Relaxed crystal structures

Ni(VO)2(PO4)2 (P21/c), relaxed in r2SCAN+U:
{"group": "P2_1/c", "cell": {"a": 6.331, "b": 7.277, "c": 7.358, "beta": 89.92}, "sites": [["Ni", "2a", 0, 0, 0], ["V", "4e", 0.2568, 0.22, 0.3298], ["P", "4e", 0.2516, 0.6232, 0.127], ["O", "4e", 0.0585, 0.7469, 0.6211], ["O", "4e", 0.2224, 0.0042, 0.794], ["O", "4e", 0.2287, 0.1596, 0.1141], ["O", "4e", 0.2615, 0.5088, 0.9542], ["O", "4e", 0.4454, 0.7458, 0.1467]]}

VP2O6 (C2/c), relaxed in r2SCAN+U:
{"group": "C2/c", "cell": {"a": 11.928, "b": 8.368, "c": 10.178, "beta": 119.33}, "sites": [["V", "4e", 0, 0.0564, 0.25], ["V", "4d", 0.25, 0.25, 0.5], ["P", "8f", 0.0097, 0.2643, 0.9768], ["P", "8f", 0.1953, 0.4909, 0.1945], ["O", "8f", 0.0765, 0.6079, 0.1501], ["O", "8f", 0.1427, 0.3578, 0.0652], ["O", "8f", 0.2318, 0.4223, 0.3428], ["O", "8f", 0.2031, 0.0794, 0.3236], ["O", "8f", 0.0314, 0.1239, 0.9062], ["O", "8f", 0.9538, 0.2442, 0.081]]}

V3(PO4)2 (P21/c), relaxed in r2SCAN+U:
{"group": "P2_1/c", "cell": {"a": 6.031, "b": 4.823, "c": 10.402, "beta": 88.62}, "sites": [["V", "2a", 0, 0, 0], ["V", "4e", 0.2549, 0.9889, 0.2735], ["P", "4e", 0.2501, 0.4238, 0.0951], ["O", "4e", 0.2304, 0.7389, 0.1014], ["O", "4e", 0.2439, 0.1866, 0.4566], ["O", "4e", 0.0426, 0.2722, 0.1618], ["O", "4e", 0.4449, 0.3079, 0.1703]]}

V3(PO4)2 (Cmce), relaxed in r2SCAN+U:
{"group": "Cmce", "cell": {"a": 5.906, "b": 11.209, "c": 8.128}, "sites": [["V", "4a", 0, 0, 0], ["V", "8e", 0.25, 0.1306, 0.25], ["P", "8f", 0, 0.3754, 0.1176], ["O", "8f", 0, 0.262, 0.2235], ["O", "8f", 0, 0.9867, 0.2611], ["O", "16g", 0.2854, 0.12, 0.9887]]}

V3(PO4)2 (P4332), relaxed in r2SCAN+U:
{"group": "P4_332", "cell": {"a": 8.147}, "sites": [["V", "12d", 0.125, 0.3646, 0.8854], ["P", "8c", -0.0051, -0.0051, -0.0051], ["O", "8c", 0.3675, 0.3675, 0.3675], ["O", "24e", 0.1425, 0.1515, 0.3653]]}

V3(PO4)2 (R-3m), relaxed in r2SCAN+U:
{"group": "R-3m", "cell": {"a": 5.861, "c": 13.525}, "sites": [["V", "9e", 0.5, 0, 0], ["P", "6c", 0, 0, 0.1197], ["O", "6c", 0, 0, 0.237], ["O", "18h", 0.1446, 0.8554, 0.0858]]}

V3(PO4)2 (Cmc21), relaxed in r2SCAN+U:
{"group": "Cmc2_1", "cell": {"a": 12.085, "b": 9.604, "c": 10.435}, "sites": [["V", "8b", 0.1272, 0.8714, 0], ["V", "4a", 0, 0.8587, 0.2766], ["V", "4a", 0, 0.3742, 0.2729], ["V", "8b", 0.2533, 0.8836, 0.7252], ["P", "4a", 0, 0.0873, 0.1], ["P", "4a", 0, 0.5766, 0.0889], ["P", "8b", 0.2559, 0.6656, 0.905], ["O", "4a", 0, 0.2399, 0.1113], ["O", "4a", 0, 0.7446, 0.0961], ["O", "4a", 0, 0.0276, 0.9586], ["O", "4a", 0, 0.5341, 0.9514], ["O", "8b", 0.1021, 0.0095, 0.1613], ["O", "8b", 0.1001, 0.5208, 0.1659], ["O", "8b", 0.261, 0.507, 0.8985], ["O", "8b", 0.2477, 0.7187, 0.044], ["O", "8b", 0.1508, 0.7332, 0.8392], ["O", "8b", 0.3516, 0.7341, 0.8312]]}

V3(PO4)2 (Pca21), relaxed in r2SCAN+U:
{"group": "Pca2_1", "cell": {"a": 9.608, "b": 6.021, "c": 10.378}, "sites": [["V", "4a", 0.125, 0.7501, 0], ["V", "4a", 0.115, 0.007, 0.2734], ["V", "4a", 0.1348, 0.5024, 0.7251], ["P", "4a", 0.3308, 0.0195, 0.093], ["P", "4a", 0.9187, 0.4817, 0.9054], ["O", "4a", 0.4894, 0.0229, 0.1006], ["O", "4a", 0.7601, 0.476, 0.8979], ["O", "4a", 0.278, 1.0007, 0.9536], ["O", "4a", 0.9717, 0.4993, 0.0448], ["O", "4a", 0.2656, 0.8063, 0.1601], ["O", "4a", 0.9848, 0.6963, 0.84], ["O", "4a", 0.2614, 0.2113, 0.1666], ["O", "4a", 0.9871, 0.2919, 0.8297]]}

V3(PO4)2 (Pmna), relaxed in r2SCAN+U:
{"group": "Pmna", "cell": {"a": 5.846, "b": 5.665, "c": 8.12}, "sites": [["V", "2a", 0, 0, 0], ["V", "4g", 0.25, 0.2712, 0.25], ["P", "4h", 0, 0.2419, 0.6191], ["O", "4h", 0, 0.4641, 0.7277], ["O", "4h", 0, 0.9817, 0.2632], ["O", "8i", 0.2831, 0.2376, 0.9877]]}
